Relaxed structures from a DFT study of these cases:
- isopropoxodimethylaluminium adsorbed on a full inhibitor layer of bis(dimethylamino)dimethylsilane (bound by SiMe2(NMe2)2 → SiC4H12N* + C2H6N*; 1.3 per nm²) on bare W(110)
- the reaction AlMe2(OiPr) → AlC4H10O* + CH3* (AlMe2(OiPr) = isopropoxodimethylaluminium) at a full inhibitor layer of bis(dimethylamino)dimethylsilane (bound by SiMe2(NMe2)2 → SiC4H12N* + C2H6N*; 1.3 per nm²) on bare W(110)
- the reaction [C2H6N]* + AlMe2(OiPr) → Me* + [C2H6N]AlMe(OiPr) (AlMe2(OiPr) = isopropoxodimethylaluminium) at a full inhibitor layer of bis(dimethylamino)dimethylsilane (bound by SiMe2(NMe2)2 → SiC4H12N* + C2H6N*; 1.3 per nm²) on bare W(110)
- the reaction AlMe2(OiPr) → AlMe(OiPr)* + Me* (AlMe2(OiPr) = isopropoxodimethylaluminium) at a full inhibitor layer of bis(dimethylamino)dimethylsilane (bound by SiMe2(NMe2)2 → SiC4H12N* + C2H6N*; 1.3 per nm²) on bare W(110)
- isopropoxodimethylaluminium adsorbed on a full inhibitor layer of bis(dimethylamino)dimethylsilane (bound by SiMe2(NMe2)2 → SiC4H12N* + C2H6N*; 1.3 per nm²), less one molecule per cell, on bare W(110)
- the reaction AlMe2(OiPr) → AlC4H10O* + CH3* (AlMe2(OiPr) = isopropoxodimethylaluminium) at a full inhibitor layer of bis(dimethylamino)dimethylsilane (bound by SiMe2(NMe2)2 → SiC4H12N* + C2H6N*; 1.3 per nm²), less one molecule per cell, on bare W(110)

They can include metastable forms and reference structures, such as a clean host or a free molecule. Learned potentials proposed many of the starting structures, and made any amorphous part.

A slab (AlC11H31N2OSiW84), relaxed in r2SCAN+rVV10 with the first 42 atoms held:
131
Lattice="12.9382 0 0 -5.9863 11.47 0 0 0 25" pbc="T T F"
W 3.862 0.273 6
W 11.586 0.819 6
W 6.373 1.365 6
W 1.159 1.912 6
W 8.883 2.458 6
W 3.669 3.004 6
W -1.545 3.55 6
W 6.179 4.096 6
W 0.965 4.643 6
W 8.69 5.189 6
W 3.476 5.735 6
W -1.738 6.281 6
W 5.986 6.827 6
W 0.772 7.374 6
W 8.497 7.92 6
W 3.283 8.466 6
W -1.931 9.012 6
W 5.793 9.558 6
W 0.579 10.104 6
W -4.635 10.651 6
W 3.09 11.197 6
W 0 0 8.235
W 7.724 0.546 8.235
W 2.51 1.092 8.235
W 10.235 1.639 8.235
W 5.021 2.185 8.235
W -0.193 2.731 8.235
W 7.531 3.277 8.235
W 2.317 3.823 8.235
W 10.042 4.37 8.235
W 4.828 4.916 8.235
W -0.386 5.462 8.235
W 7.338 6.008 8.235
W 2.124 6.554 8.235
W -3.09 7.101 8.235
W 4.635 7.647 8.235
W -0.579 8.193 8.235
W 7.145 8.739 8.235
W 1.931 9.285 8.235
W -3.283 9.832 8.235
W 4.441 10.378 8.235
W -0.772 10.924 8.235
W -1.55 3.556 10.443
W 3.863 0.27 10.467
W 11.577 0.8 10.484
W 6.382 1.373 10.478
W 1.16 1.909 10.471
W 8.878 2.442 10.472
W 3.664 2.992 10.481
W 6.188 4.109 10.479
W 0.972 4.648 10.482
W 8.676 5.188 10.48
W 3.477 5.731 10.47
W -1.736 6.282 10.457
W 5.987 6.834 10.474
W 0.771 7.385 10.451
W 8.486 7.908 10.48
W 3.294 8.477 10.476
W -1.933 9.011 10.462
W 5.797 9.563 10.474
W 0.576 10.121 10.467
W -4.628 10.659 10.482
W 3.082 11.194 10.49
W 10.247 1.642 12.599
W 5.03 2.185 12.599
W -0.189 2.735 12.644
W 10.084 4.368 12.579
W 4.758 4.946 12.625
W -0.388 5.473 12.619
W -3.082 7.1 12.623
W 4.674 7.687 12.603
W -0.57 8.181 12.615
W 7.162 8.737 12.636
W 1.924 9.272 12.649
W -3.277 9.798 12.615
W -0.753 10.897 12.593
W 0.002 0.024 12.653
W 7.727 0.579 12.743
W 2.566 1.068 12.75
W 7.506 3.307 12.691
W 2.257 3.81 12.668
W 2.131 6.588 12.656
W 7.352 5.991 12.752
W 4.464 10.392 12.801
C 3.016 5.187 14.35
N 7.597 4.576 14.489
H 7.645 1.485 14.738
H 9.739 4.88 14.674
H 2.507 6.131 14.711
H 4.023 5.247 14.806
O 2.575 1.163 14.905
Al 0.955 1.98 14.872
H 2.469 4.375 14.885
Si 2.48 10.389 14.864
H 5.604 4.115 15.026
H 4.598 1.301 15.111
N 4.314 10.403 15.085
H 10.59 1.019 15.349
C 8.837 4.655 15.277
H 4.361 8.292 15.284
C 7.813 0.626 15.438
C 6.544 4.388 15.505
H -2.047 10.435 15.484
H 5.906 9.112 15.58
H 11.985 0.01 15.716
C 4.824 9.177 15.73
C 10.895 0.07 15.796
C 3.726 1.093 15.762
H 9.011 3.721 15.826
H 6.85 0.455 15.922
H 8.794 5.489 15.99
H 6.41 5.3 16.101
H 8.517 1.036 16.168
H 6.811 3.566 16.184
H 2.109 8.256 16.173
H 0.71 9.322 16.196
C 1.801 9.297 16.258
C -2.139 11.155 16.304
H 3.537 3.14 16.436
H -0.776 2.607 16.645
C 0.288 2.359 16.686
H 4.601 9.187 16.804
H 10.619 0.056 16.86
C 3.675 2.141 16.854
H -3.026 10.9 16.888
H -1.261 11.065 16.948
H 0.802 3.221 17.123
H 2.105 9.683 17.238
H 0.416 1.516 17.373
H 4.62 2.134 17.402
H 2.868 1.941 17.56

A slab (AlC11H31N2OSiW84), relaxed in r2SCAN+rVV10 with the first 42 atoms held:
131
Lattice="12.9382 0 0 -5.9863 11.47 0 0 0 25" pbc="T T F"
W 3.862 0.273 6
W 11.586 0.819 6
W 6.373 1.365 6
W 1.159 1.912 6
W 8.883 2.458 6
W 3.669 3.004 6
W -1.545 3.55 6
W 6.179 4.096 6
W 0.965 4.643 6
W 8.69 5.189 6
W 3.476 5.735 6
W -1.738 6.281 6
W 5.986 6.827 6
W 0.772 7.374 6
W 8.497 7.92 6
W 3.283 8.466 6
W -1.931 9.012 6
W 5.793 9.558 6
W 0.579 10.104 6
W -4.635 10.651 6
W 3.09 11.197 6
W 0 0 8.235
W 7.724 0.546 8.235
W 2.51 1.092 8.235
W 10.235 1.639 8.235
W 5.021 2.185 8.235
W -0.193 2.731 8.235
W 7.531 3.277 8.235
W 2.317 3.823 8.235
W 10.042 4.37 8.235
W 4.828 4.916 8.235
W -0.386 5.462 8.235
W 7.338 6.008 8.235
W 2.124 6.554 8.235
W -3.09 7.101 8.235
W 4.635 7.647 8.235
W -0.579 8.193 8.235
W 7.145 8.739 8.235
W 1.931 9.285 8.235
W -3.283 9.832 8.235
W 4.441 10.378 8.235
W -0.772 10.924 8.235
W -1.55 3.558 10.442
W 3.863 0.271 10.467
W 11.577 0.8 10.486
W 6.38 1.372 10.479
W 1.161 1.911 10.469
W 8.878 2.442 10.473
W 3.663 2.992 10.481
W 6.19 4.11 10.477
W 0.972 4.648 10.482
W 8.676 5.189 10.481
W 3.476 5.732 10.471
W -1.735 6.282 10.458
W 5.987 6.833 10.474
W 0.773 7.385 10.455
W 8.487 7.908 10.479
W 3.293 8.476 10.477
W -1.932 9.011 10.463
W 5.795 9.562 10.47
W 0.575 10.12 10.47
W -4.628 10.66 10.481
W 3.081 11.192 10.489
W 12.927 0.018 12.638
W 10.242 1.642 12.599
W 5.026 2.188 12.597
W -0.193 2.727 12.643
W 10.085 4.369 12.578
W 4.757 4.943 12.625
W -0.385 5.47 12.622
W -3.08 7.102 12.624
W 4.675 7.688 12.603
W -0.569 8.183 12.619
W 7.163 8.737 12.636
W -3.278 9.793 12.609
W -0.755 10.9 12.601
W 7.724 0.581 12.747
W 7.504 3.308 12.693
W 2.262 3.801 12.675
W 2.131 6.583 12.66
W 1.928 9.271 12.654
W 2.574 1.072 12.754
W 7.354 5.994 12.751
W 4.459 10.392 12.804
C 3.033 5.175 14.358
N 7.611 4.581 14.488
H 7.625 1.49 14.72
H 9.756 4.887 14.662
H 2.525 6.12 14.715
H 4.057 5.261 14.779
O 2.48 1.039 14.873
Al 0.957 2.032 14.872
H 2.527 4.368 14.933
Si 2.483 10.402 14.866
H 5.62 4.136 15.041
N 4.318 10.43 15.09
H 10.579 1.05 15.344
C 8.855 4.656 15.268
H 4.38 8.32 15.306
H -1.821 11.448 15.253
C 7.806 0.637 15.429
C 6.564 4.402 15.513
H 5.92 9.151 15.589
H 11.982 0.054 15.719
C 4.838 9.211 15.743
C 10.891 0.105 15.796
C 3.347 0.418 15.842
H 9.034 3.721 15.812
H -3.77 10.057 15.826
H 6.843 0.468 15.914
H 8.817 5.488 15.984
H 6.442 5.318 16.106
H 8.508 1.064 16.151
H 4.421 2.249 16.172
H 6.832 3.581 16.193
H 2.122 8.271 16.18
H 0.722 9.335 16.211
C 1.813 9.312 16.264
C -3.386 10.779 16.552
C 0.395 2.502 16.701
H -0.635 2.869 16.678
C 3.909 1.483 16.76
H 4.62 9.229 16.819
H 10.611 0.093 16.859
H 1.012 3.312 17.104
H -4.225 11.18 17.126
H 2.124 9.703 17.24
H -2.717 10.254 17.238
H 3.115 1.957 17.342
H 0.444 1.67 17.41
H 4.628 1.043 17.454
